Relaxed structures from a DFT study of these cases:
- C in place of one Mo atom in the top plane of the Mo(111) surface
- C in place of one Mo atom 0.7 Å below the Mo(111) surface
- C in place of one Mo atom 2.5 Å below the Mo(111) surface
- C in place of one Mo atom 5.2 Å below the Mo(111) surface

They can include metastable forms, forms that only their symmetry keeps from distorting, and reference structures, such as a clean host or a free molecule. Many lattices were held, and may come from another functional. Learned potentials proposed many of the starting structures, and made any amorphous part.

A slab (1 C and 35 Mo atoms), relaxed in rev-vdW-DF2 with the first 9 atoms held:
36
Lattice="7.7127 0 0 -3.8564 6.6794 0 0 0 23.5" pbc="T T F"
Mo 2.571 0 5.5
Mo -1.286 2.227 5.5
Mo 2.571 4.453 5.5
Mo 5.142 0 6.409
Mo 1.286 2.227 6.409
Mo -2.571 4.453 6.409
Mo 0 0 7.318
Mo 3.856 2.227 7.318
Mo 0 4.453 7.318
Mo 2.572 0.003 8.082
Mo 6.424 2.227 8.082
Mo 2.575 4.446 8.074
Mo 1.288 2.225 9.057
Mo 5.142 4.45 9.057
Mo 1.287 6.676 9.056
Mo 3.86 2.219 9.977
Mo 0.004 4.451 9.953
Mo 3.856 6.675 9.953
Mo 6.43 2.219 10.886
Mo 2.569 4.456 10.893
Mo -1.281 6.674 10.886
Mo 1.299 2.233 11.818
Mo 5.129 4.444 11.818
Mo 1.288 6.674 11.814
Mo 0.043 0.027 12.716
Mo -0.045 4.429 12.716
Mo 3.873 2.197 12.75
Mo 6.45 2.185 13.616
Mo 2.49 4.593 13.613
Mo -1.261 6.639 13.617
Mo 5.14 0.003 14.433
Mo 1.452 2.283 14.468
Mo 5.01 4.337 14.467
C 3.431 2.963 14.692
Mo 0.081 0.047 15.141
Mo -0.082 4.406 15.141

A slab (1 C and 35 Mo atoms), relaxed in rev-vdW-DF2 with the first 9 atoms held:
36
Lattice="7.7127 0 0 -3.8564 6.6794 0 0 0 23.5" pbc="T T F"
Mo 2.571 0 5.5
Mo -1.286 2.227 5.5
Mo 2.571 4.453 5.5
Mo 5.142 0 6.409
Mo 1.286 2.227 6.409
Mo -2.571 4.453 6.409
Mo 0 0 7.318
Mo 3.856 2.227 7.318
Mo 0 4.453 7.318
Mo 2.571 0.004 8.077
Mo -1.286 2.23 8.078
Mo 2.572 4.451 8.082
Mo 1.292 2.228 9.047
Mo -2.571 4.453 9.049
Mo 5.138 0 9.069
Mo 7.706 0 9.944
Mo 3.863 2.225 9.972
Mo 0.004 4.464 9.953
Mo 6.428 2.22 10.867
Mo 2.56 4.479 10.887
Mo -1.271 6.678 10.885
Mo 1.301 2.213 11.792
Mo -2.562 4.439 11.8
Mo 1.277 6.674 11.948
Mo 0.028 0 12.637
Mo 3.819 2.278 12.69
Mo -0.003 4.407 12.653
Mo -1.235 2.211 13.625
Mo 2.572 4.511 13.643
Mo -1.279 6.602 13.639
C 0.923 5.908 14.09
Mo 1.342 2.17 14.434
Mo 5.123 4.431 14.419
Mo 4.544 1.167 14.793
Mo 7.661 0.041 15.035
Mo -0.022 4.34 15.118

A slab (1 C and 35 Mo atoms), relaxed in rev-vdW-DF2 with the first 9 atoms held:
36
Lattice="7.7127 0 0 -3.8564 6.6794 0 0 0 23.5" pbc="T T F"
Mo 2.571 0 5.5
Mo -1.286 2.227 5.5
Mo 2.571 4.453 5.5
Mo 5.142 0 6.409
Mo 1.286 2.227 6.409
Mo -2.571 4.453 6.409
Mo 0 0 7.318
Mo 3.856 2.227 7.318
Mo 0 4.453 7.318
Mo 2.569 0 8.073
Mo -1.284 2.228 8.078
Mo 2.572 4.451 8.073
Mo 1.29 2.227 9.043
Mo -2.573 4.457 9.043
Mo 1.284 6.678 9.058
Mo 0.003 4.458 9.948
Mo 7.706 0.003 9.953
Mo 3.862 2.222 9.953
Mo 2.598 0.005 10.901
Mo 6.415 2.206 10.88
Mo 2.562 4.478 10.901
Mo 1.31 2.224 11.789
Mo 5.128 4.473 11.789
Mo 1.277 6.665 11.938
Mo -0.059 4.35 12.606
Mo 0.044 0.043 12.658
Mo 3.871 2.286 12.658
Mo 2.728 0.021 13.702
Mo 6.412 2.2 13.74
Mo 2.511 4.599 13.702
C 0.835 5.899 13.962
Mo 1.351 2.238 14.402
Mo -2.594 4.516 14.402
Mo -0.042 0.107 15.039
Mo 3.97 2.243 15.039
Mo -0.046 4.373 15.088

A slab (1 C and 35 Mo atoms), relaxed in rev-vdW-DF2 with the first 9 atoms held:
36
Lattice="7.7127 0 0 -3.8564 6.6794 0 0 0 23.5" pbc="T T F"
Mo 2.571 0 5.5
Mo -1.286 2.227 5.5
Mo 2.571 4.453 5.5
Mo 5.142 0 6.409
Mo 1.286 2.227 6.409
Mo -2.571 4.453 6.409
Mo 0 0 7.318
Mo 3.856 2.227 7.318
Mo 0 4.453 7.318
Mo 2.575 0 8.08
Mo 6.425 2.223 8.08
Mo 2.574 4.447 8.084
Mo 5.141 0.001 9.06
Mo 1.283 2.227 9.059
Mo -2.571 4.455 9.059
Mo 3.858 2.224 9.979
Mo 0 4.446 9.958
Mo -3.85 6.676 9.958
Mo -1.277 2.232 10.88
Mo 2.571 4.453 10.881
Mo -1.294 6.675 10.879
Mo 1.307 2.213 11.815
Mo 5.143 4.428 11.815
Mo 1.288 6.676 11.806
Mo 0.021 4.473 12.72
Mo 3.829 6.672 12.72
Mo 3.855 2.229 12.769
Mo -1.212 2.252 13.599
Mo -1.344 6.629 13.599
Mo 2.563 4.467 13.673
Mo 4.933 0.362 14.44
Mo 1.313 2.161 14.413
Mo -2.528 4.397 14.413
Mo 0.178 4.447 15.194
Mo 3.773 6.523 15.194
C 1.969 5.496 15.42

A slab (1 C and 35 Mo atoms), relaxed in rev-vdW-DF2 with the first 9 atoms held:
36
Lattice="7.7127 0 0 -3.8564 6.6794 0 0 0 23.5" pbc="T T F"
Mo 2.571 0 5.5
Mo -1.286 2.227 5.5
Mo 2.571 4.453 5.5
Mo 5.142 0 6.409
Mo 1.286 2.227 6.409
Mo -2.571 4.453 6.409
Mo 0 0 7.318
Mo 3.856 2.227 7.318
Mo 0 4.453 7.318
Mo 6.427 2.225 8.073
Mo 2.572 4.449 8.072
Mo -1.29 6.678 8.072
Mo 1.286 2.229 9.052
Mo -2.568 4.454 9.052
Mo 1.281 6.671 9.065
Mo 7.691 0.005 9.95
Mo 3.871 2.21 9.95
Mo -0.004 4.446 9.973
Mo -1.271 2.251 10.875
Mo 2.576 4.44 10.859
Mo -1.299 6.678 10.859
Mo 1.3 2.232 11.767
Mo -2.573 4.469 11.767
Mo 1.251 6.619 11.855
Mo 0.002 0.023 12.684
Mo 3.876 2.24 12.684
C 0.568 5.437 13.415
Mo -1.237 2.31 13.613
Mo 2.453 4.495 13.578
Mo -1.19 6.598 13.578
Mo 1.309 2.219 14.342
Mo 5.124 4.47 14.342
Mo 5.321 0.311 14.64
Mo -0.006 4.442 15.001
Mo 0.139 0.051 15.154
Mo 3.831 2.372 15.154

A slab (1 C and 35 Mo atoms), relaxed in rev-vdW-DF2 with the first 9 atoms held:
36
Lattice="7.7127 0 0 -3.8564 6.6794 0 0 0 23.5" pbc="T T F"
Mo 2.571 0 5.5
Mo -1.286 2.227 5.5
Mo 2.571 4.453 5.5
Mo 5.142 0 6.409
Mo 1.286 2.227 6.409
Mo -2.571 4.453 6.409
Mo 0 0 7.318
Mo 3.856 2.227 7.318
Mo 0 4.453 7.318
Mo -1.282 2.233 8.054
Mo 2.564 4.457 8.086
Mo -1.278 6.675 8.086
Mo 1.27 6.653 9.027
Mo 1.284 2.235 9.055
Mo -2.563 4.455 9.055
Mo 3.822 2.257 9.966
Mo -3.813 6.665 9.966
Mo 0.015 4.48 10.067
Mo 6.326 2.052 10.733
Mo 2.601 0.063 10.923
Mo 2.61 4.511 10.923
Mo 5.161 0.033 11.855
Mo 1.27 2.341 11.86
C -0.567 3.472 11.887
Mo -2.464 4.497 11.86
Mo 0.045 0.08 12.728
Mo 3.902 2.306 12.727
Mo 0.159 4.728 13.271
Mo -1.218 2.344 13.604
Mo 2.573 0.153 13.689
Mo 2.702 4.531 13.69
Mo 5.249 0.187 14.468
Mo 1.368 2.314 14.475
Mo -2.536 4.569 14.475
Mo 0.038 0.115 15.189
Mo 3.937 2.317 15.188

A slab (1 C and 35 Mo atoms), relaxed in rev-vdW-DF2 with the first 9 atoms held:
36
Lattice="7.7127 0 0 -3.8564 6.6794 0 0 0 23.5" pbc="T T F"
Mo 2.571 0 5.5
Mo -1.286 2.227 5.5
Mo 2.571 4.453 5.5
Mo 5.142 0 6.409
Mo 1.286 2.227 6.409
Mo -2.571 4.453 6.409
Mo 0 0 7.318
Mo 3.856 2.227 7.318
Mo 0 4.453 7.318
Mo -1.361 6.549 7.956
Mo -1.25 2.259 8.094
Mo 2.581 4.5 8.094
Mo 5.08 0.15 9.058
Mo 1.447 2.248 9.058
Mo 5.137 4.444 9.063
C 3.381 1.403 9.213
Mo 0.042 0.048 9.936
Mo 0.021 4.513 9.936
Mo 2.664 0.161 10.782
Mo -1.214 2.288 10.835
Mo 2.588 4.545 10.835
Mo 5.223 0.073 11.79
Mo 1.308 2.333 11.79
Mo -2.528 4.526 11.755
Mo 3.911 2.32 12.594
Mo 0.072 0.082 12.667
Mo 0.035 4.556 12.667
Mo 2.629 0.1 13.632
Mo -1.236 2.314 13.644
Mo 2.622 4.539 13.644
Mo 5.206 0.086 14.384
Mo 1.328 2.324 14.384
Mo -2.514 4.55 14.372
Mo 3.913 2.324 15.041
Mo 0.061 0.086 15.117
Mo 0.045 4.548 15.117
